Relaxed structures: Fm-3m ScS(100) on P4/nmm ZrSiS(001)

1 cell of ScS(100) on 1 of ZrSiS(001), with [01-1] along [100]; the film is strained by −3.7% and −3.7% in the plane and +1.0% along its normal. The learned potential PET-MAD placed the film on the substrate, for up to three pairs of terminations. DFT then relaxed up to 6 Å on each side of the interface, with the rest of the substrate held and the rest of the film rigid, and the same atoms of each slab alone.

The interface (9 S, 5 Sc, 4 Si and 4 Zr atoms), relaxed in r2SCAN+rVV10:
22
Lattice="3.5438 0 0 0 3.5438 0 0 0 40.96" pbc="T T F"
S 1.773 0.002 6.551
Zr 0.002 1.774 7.507
Si 3.542 0.001 9.668
Si 1.772 1.772 9.668
Zr 1.772 0 11.829
S 0 1.772 12.713
S 1.772 0 14.696
Zr 0 1.772 15.58
Si 1.772 1.771 17.765
Si 0 3.543 17.77
Zr 1.772 3.542 19.899
S 0 1.77 20.974
Sc 3.543 3.543 22.947
S 1.772 1.771 23.812
S 3.542 0.002 26.394
Sc 1.77 1.774 26.38
Sc 3.542 0.003 29.039
S 1.77 1.775 29.039
S 3.541 3.541 31.59
Sc 1.771 1.769 31.722
Sc 3.541 3.541 34.06
S 1.769 1.769 34.45

The strained slab of Fm-3m ScS(100) alone (5 S and 5 Sc atoms), relaxed in r2SCAN+rVV10:
10
Lattice="3.5438 0 0 0 3.5438 0 0 0 24" pbc="T T F"
S 1.769 1.774 6.545
Sc 3.541 0.002 6.963
Sc 1.769 1.775 9.276
S 3.542 0.003 9.45
Sc 3.541 0.007 12.003
S 1.769 1.779 12.003
S 3.541 0.001 14.555
Sc 1.77 1.773 14.686
Sc 3.541 0.001 17.025
S 1.768 1.773 17.414
